Relaxed surfaces of Mn23C6 (Fm-3m)

Miller indices refer to the conventional cell with roughly a = 10.6 Å. A slab's termination, or an adsorbate's site, needn't be the most stable one. Unless it was free, the lattice is the bulk crystal's, which may come from another functional.

A (111) slab (12 C and 46 Mn atoms, net moment 32.6 μB), relaxed in r2SCAN:
58
Lattice="7.5182 0 0 -3.7591 6.5343 0 0 0 25.1894" pbc="T T F"
Mn 1.63 3.467 7.045
Mn -1.625 3.48 7.06
Mn -0.006 6.258 7.127
Mn 6.139 0.829 7.232
Mn 1.252 0.82 7.304
Mn 3.71 5.046 7.418
C 0.004 2.466 7.775
C -1.827 5.475 7.765
Mn 3.742 2.206 7.94
C 1.708 5.31 7.901
Mn 0.046 4.351 8.727
Mn -3.74 6.53 9.43
Mn 6.25 2.172 9.487
Mn 1.281 2.274 9.51
Mn -2.43 4.268 9.503
Mn 1.298 6.503 9.547
Mn 2.504 0.002 9.56
Mn 2.553 4.334 9.605
Mn 3.755 2.152 10.434
Mn 0.012 4.351 11.112
C 5.43 1.296 11.199
C 2.108 1.139 11.286
C 3.766 3.999 11.267
Mn 0.015 1.405 11.551
Mn -2.495 5.739 11.602
Mn 2.485 5.755 11.633
Mn 3.795 0.176 11.875
Mn 2.023 3.146 11.872
Mn 5.51 3.176 11.893
Mn 5.51 1.149 13.296
Mn 2.023 1.179 13.317
Mn 3.795 4.149 13.314
Mn 0.015 2.92 13.638
Mn -1.274 5.105 13.556
Mn 1.264 5.12 13.588
C 3.766 0.326 13.922
C 2.108 3.186 13.903
C 5.43 3.029 13.99
Mn 3.771 6.508 14.077
Mn 3.755 2.173 14.756
Mn 2.504 4.324 15.629
Mn -2.461 4.356 15.642
Mn -1.206 6.526 15.585
Mn 5.088 0.057 15.686
Mn 1.281 2.051 15.68
Mn 6.25 2.153 15.702
Mn 0.019 4.33 15.76
Mn -3.713 6.509 16.463
Mn 3.742 2.119 17.25
C -2.051 5.55 17.288
C 0.004 1.859 17.414
C 1.932 5.384 17.424
Mn -0.049 5.813 17.771
Mn 1.252 3.505 17.885
Mn -1.379 3.496 17.958
Mn 5.893 0.845 18.13
Mn 1.63 0.858 18.144
Mn 3.753 4.602 18.062

A (110) slab (18 C and 69 Mn atoms, net moment 40 μB), relaxed in r2SCAN with the first 29 atoms held:
87
Lattice="7.5384 0 0 0 10.6323 0 0 0 24.4717" pbc="T T F"
Mn 1.997 1.227 10.938
Mn 6.291 5.316 10.909
Mn 1.997 9.405 10.938
Mn 5.486 1.249 10.959
C 3.685 2.34 11.02
Mn 7.518 2.658 10.956
Mn 1.142 5.316 10.966
Mn 3.749 5.316 10.956
Mn 7.518 7.974 10.956
C 3.685 8.293 11.02
Mn 5.486 9.383 10.959
Mn 0.02 0 12.184
Mn 4.983 3.566 12.197
Mn 4.983 7.066 12.197
Mn 2.448 3.557 12.25
Mn 2.448 7.075 12.25
C 2.156 0 12.541
C 5.463 0 12.551
Mn 3.758 1.227 12.708
Mn 3.758 9.405 12.708
Mn 7.504 4.067 12.988
C 5.912 5.316 13.003
Mn 7.504 6.565 12.988
C 1.553 5.316 13.14
Mn 1.275 1.831 13.417
Mn 1.275 8.801 13.417
Mn 6.264 1.75 13.484
Mn 6.264 8.882 13.484
Mn 3.725 5.316 13.563
Mn 0.128 0 6.786
Mn 1.532 3.945 7.031
Mn 5.915 3.932 7.035
Mn 1.532 6.687 7.031
Mn 5.915 6.7 7.035
Mn 4.957 0 7.083
Mn 2.603 0 7.209
Mn 3.666 2.636 7.292
Mn 3.666 7.997 7.292
C 7.494 2.814 7.449
C 7.494 7.818 7.449
Mn 3.75 5.316 8.096
Mn 6.203 1.664 8.379
Mn 6.203 8.968 8.379
Mn 1.169 1.718 8.484
Mn 1.169 8.914 8.484
C 1.757 5.316 8.647
C 5.967 5.316 8.806
Mn 0.036 4.125 9
Mn 0.036 6.507 9
C 2.165 0 9.271
Mn 3.749 1.241 9.259
Mn 3.749 9.391 9.259
C 5.33 0 9.409
Mn 5.111 3.515 9.607
Mn 5.111 7.117 9.607
Mn 2.496 3.562 9.673
Mn 2.496 7.071 9.673
Mn 7.517 0 9.753
Mn 2.574 0 14.678
Mn 3.756 2.661 14.743
Mn 5.762 4.082 14.698
Mn 5.762 6.55 14.698
Mn 3.756 7.972 14.743
Mn 0.059 0 14.82
Mn 4.949 0 14.771
C 7.456 2.905 14.813
Mn 1.744 4.077 14.757
Mn 1.744 6.556 14.757
C 7.456 7.727 14.813
Mn 1.245 1.825 15.914
Mn 3.782 5.316 15.935
Mn 1.245 8.807 15.914
Mn 6.216 1.757 16.133
Mn 6.216 8.875 16.133
C 5.849 5.316 16.25
C 1.638 5.316 16.367
C 1.896 0 16.555
Mn 7.463 4.001 16.634
Mn 7.463 6.631 16.634
C 5.328 0 16.728
Mn 3.658 1.306 16.948
Mn 3.658 9.326 16.948
Mn 2.446 3.692 17.34
Mn 4.979 3.659 17.278
Mn 2.446 6.94 17.34
Mn 4.979 6.974 17.278
Mn 0.035 0 17.438

A (100) slab (12 C and 46 Mn atoms, net moment 32.8 μB), relaxed in r2SCAN with the first 24 atoms held:
58
Lattice="7.5182 0 0 0 7.5182 0 0 0 23.8304" pbc="T T F"
Mn 3.744 2.008 10.026
Mn 2.008 3.744 10.026
Mn 5.51 3.774 10.026
Mn 3.774 5.51 10.026
C 5.414 2.105 11.165
C 2.105 5.414 11.165
Mn 0 0 11.255
Mn 2.475 0 11.255
Mn 5.043 0 11.255
C 2.105 2.105 11.346
Mn 0 2.475 11.255
Mn 0 5.043 11.255
C 5.414 5.414 11.346
Mn 3.774 2.008 12.485
Mn 5.51 3.744 12.485
Mn 2.008 3.774 12.485
Mn 3.744 5.51 12.485
Mn 1.244 1.244 13.09
Mn 6.223 1.295 13.11
Mn 1.295 6.223 13.11
Mn 6.274 6.274 13.09
C 3.759 3.759 13.503
Mn 3.759 0 13.928
Mn 0 3.759 13.928
Mn 5.63 0.001 7.007
Mn 7.517 1.888 7.007
Mn 0.001 5.63 7.007
Mn 1.888 7.517 7.007
Mn 5.061 2.457 7.674
Mn 2.573 2.573 7.652
Mn 4.945 4.945 7.652
Mn 2.457 5.061 7.674
C 0 0 8.471
Mn 3.759 0 8.741
Mn 0 3.759 8.741
C 3.759 3.759 9.016
Mn 1.275 1.275 9.338
Mn 6.243 6.243 9.338
Mn 6.244 1.274 9.42
Mn 1.274 6.244 9.42
C 0 0 14.573
Mn 4.973 2.546 14.694
Mn 2.57 2.57 14.725
Mn 4.948 4.948 14.725
Mn 2.546 4.973 14.694
Mn 5.745 0.023 15.485
Mn 7.495 1.773 15.485
Mn 0.023 5.745 15.485
Mn 1.773 7.495 15.485
C 1.769 1.769 16.282
C 5.76 1.758 16.345
C 5.749 5.749 16.282
C 1.758 5.76 16.345
Mn 3.77 1.307 16.552
Mn 6.211 3.748 16.552
Mn 1.307 3.77 16.552
Mn 3.748 6.211 16.552
Mn 3.759 3.759 17.043
